Relaxed surfaces of Ca2LaHg3 (Cmmm)

Miller indices refer to the conventional cell with roughly a = 5.4 Å, b = 16.1 Å, c = 3.8 Å. A slab's termination, or an adsorbate's site, needn't be the most stable one. Unless it was free, the lattice is the bulk crystal's, which may come from another functional.

A (010) slab (2 Ca, 3 Hg and 1 La atoms), relaxed in RPBE:
6
Lattice="3.8922 0 0 0 5.5449 0 0 0 21.2309" pbc="T T F"
Ca 0 0 7.905
Hg 1.946 2.772 7.902
Hg 1.946 0 10.615
La 0 2.772 10.615
Ca 0 0 13.326
Hg 1.946 2.772 13.329

A (010) slab with N added as an adsorbate (4 Ca, 6 Hg, 2 La and 1 N atoms), relaxed in RPBE with the first 8 atoms held:
13
Lattice="3.8922 5.5449 0 -3.8922 5.5449 0 0 0 21.2309" pbc="T T F"
Ca 0 0 6.655
Hg -1.946 2.772 6.652
Hg 1.946 2.772 6.652
Ca 0 5.545 6.655
La 0 2.772 9.365
Hg -1.946 5.545 9.365
Hg 1.946 5.545 9.365
La 0 8.317 9.365
N 0 2.776 11.467
Ca 0 0.687 12.22
Ca 0 4.867 12.215
Hg -1.52 8.325 13.32
Hg 1.52 8.325 13.32

A (010) slab (4 Ca, 6 Hg and 2 La atoms), relaxed in RPBE with the first 8 atoms held:
12
Lattice="3.8922 5.5449 0 -3.8922 5.5449 0 0 0 21.2309" pbc="T T F"
Ca 0 0 6.655
Hg -1.946 2.772 6.652
Hg 1.946 2.772 6.652
Ca 0 5.545 6.655
La 0 2.772 9.365
Hg -1.946 5.545 9.365
Hg 1.946 5.545 9.365
La 0 8.317 9.365
Hg -1.946 2.774 12.092
Hg 1.946 2.774 12.092
Ca 0 5.555 12.06
Ca 0 11.083 12.06

A (100) slab (6 Ca, 9 Hg and 3 La atoms), relaxed in RPBE:
18
Lattice="3.8922 0 0 0 16.5815 0 0 0 21.1849" pbc="T T F"
La 0 0 7.858
Hg 1.946 2.75 7.861
Ca 0 5.49 7.879
Hg 1.946 8.291 7.882
Ca 0 11.091 7.879
Hg 1.946 13.831 7.861
Hg 1.946 0 10.592
Ca 0 2.775 10.592
Hg 1.946 5.482 10.592
La 0 8.291 10.592
Hg 1.946 11.099 10.592
Ca 0 13.806 10.592
La 0 0 13.327
Hg 1.946 2.75 13.324
Ca 0 5.49 13.306
Hg 1.946 8.291 13.303
Ca 0 11.091 13.306
Hg 1.946 13.831 13.324

A (100) slab (12 Ca, 18 Hg and 6 La atoms), relaxed in RPBE with the first 24 atoms held:
36
Lattice="7.7843 0 0 0 16.5815 0 0 0 21.1849" pbc="T T F"
La 0 0 6.608
La 3.892 0 6.608
Hg 1.946 2.75 6.611
Hg 5.838 2.75 6.611
Ca 0 5.49 6.629
Ca 3.892 5.49 6.629
Hg 1.946 8.291 6.632
Hg 5.838 8.291 6.632
Ca 0 11.091 6.629
Ca 3.892 11.091 6.629
Hg 1.946 13.831 6.611
Hg 5.838 13.831 6.611
Hg 1.946 0 9.342
Hg 5.838 0 9.342
Ca 0 2.775 9.342
Ca 3.892 2.775 9.342
Hg 1.946 5.482 9.342
Hg 5.838 5.482 9.342
La 0 8.291 9.342
La 3.892 8.291 9.342
Hg 1.946 11.099 9.342
Hg 5.838 11.099 9.342
Ca 0 13.806 9.342
Ca 3.892 13.806 9.342
Hg 1.946 8.292 12.048
Hg 5.838 8.291 12.049
La 0.002 0.001 12.055
La 3.89 0.001 12.055
Hg 1.946 2.749 12.075
Hg 5.838 2.747 12.08
Ca 0 5.496 12.055
Ca 3.893 5.497 12.055
Ca 0 11.087 12.056
Ca 3.892 11.087 12.056
Hg 1.946 13.839 12.091
Hg 5.838 13.838 12.073

A (131) slab with N added as an adsorbate (6 Ca, 9 Hg, 3 La and 1 N atoms), relaxed in RPBE with the first 12 atoms held:
19
Lattice="6.7746 0 0 -0.0331 9.5692 0 0 0 21.1919" pbc="T T F"
Hg 5.631 1.555 6.632
La 4.487 7.955 6.645
Ca 2.243 1.577 6.667
Ca 0.001 4.768 6.654
Hg 3.398 4.759 6.652
Hg 1.082 7.994 6.659
Hg 3.438 0.001 9.329
Ca 4.554 3.165 9.316
La 2.269 6.388 9.346
Hg 5.656 6.388 9.346
Ca 0.017 0.041 9.376
Hg 1.134 3.205 9.363
N 2.147 6.389 11.536
Ca 2.364 1.621 11.993
Hg 5.768 1.803 12.036
Ca 3.924 7.611 12.243
La 0.594 5.214 12.382
Hg 3.936 4.338 13.047
Hg 0.398 8.608 12.991

A (131) slab with N added as an adsorbate (6 Ca, 9 Hg, 3 La and 1 N atoms), relaxed in RPBE with the first 12 atoms held:
19
Lattice="6.7746 0 0 -0.0331 9.5692 0 0 0 21.1919" pbc="T T F"
Hg 5.631 1.555 6.632
La 4.487 7.955 6.645
Ca 2.243 1.577 6.667
Ca 0.001 4.768 6.654
Hg 3.398 4.759 6.652
Hg 1.082 7.994 6.659
Hg 3.438 0.001 9.329
Ca 4.554 3.165 9.316
La 2.269 6.388 9.346
Hg 5.656 6.388 9.346
Ca 0.017 0.041 9.376
Hg 1.134 3.205 9.363
N 4.774 3.046 11.544
Hg 1.124 7.942 12.015
Ca 4.53 7.981 12.01
Ca 2.92 1.957 12.099
La 6.186 4.349 12.296
Hg 2.872 5.234 12.726
Hg 6.528 1.019 13.001

A (131) slab (6 Ca, 9 Hg and 3 La atoms), relaxed in RPBE with the first 12 atoms held:
18
Lattice="6.7746 0 0 -0.0331 9.5692 0 0 0 21.1919" pbc="T T F"
Hg 5.631 1.555 6.632
La 4.487 7.955 6.645
Ca 2.243 1.577 6.667
Ca 0.001 4.768 6.654
Hg 3.398 4.759 6.652
Hg 1.082 7.994 6.659
Hg 3.438 0.001 9.329
Ca 4.554 3.165 9.316
La 2.269 6.388 9.346
Hg 5.656 6.388 9.346
Ca 0.017 0.041 9.376
Hg 1.134 3.205 9.363
Ca 2.337 1.634 12.024
La 0.052 4.823 12.045
Hg 3.463 4.786 12.029
Ca 4.539 8.005 12.043
Hg 5.727 1.665 12.078
Hg 1.138 8.016 12.056
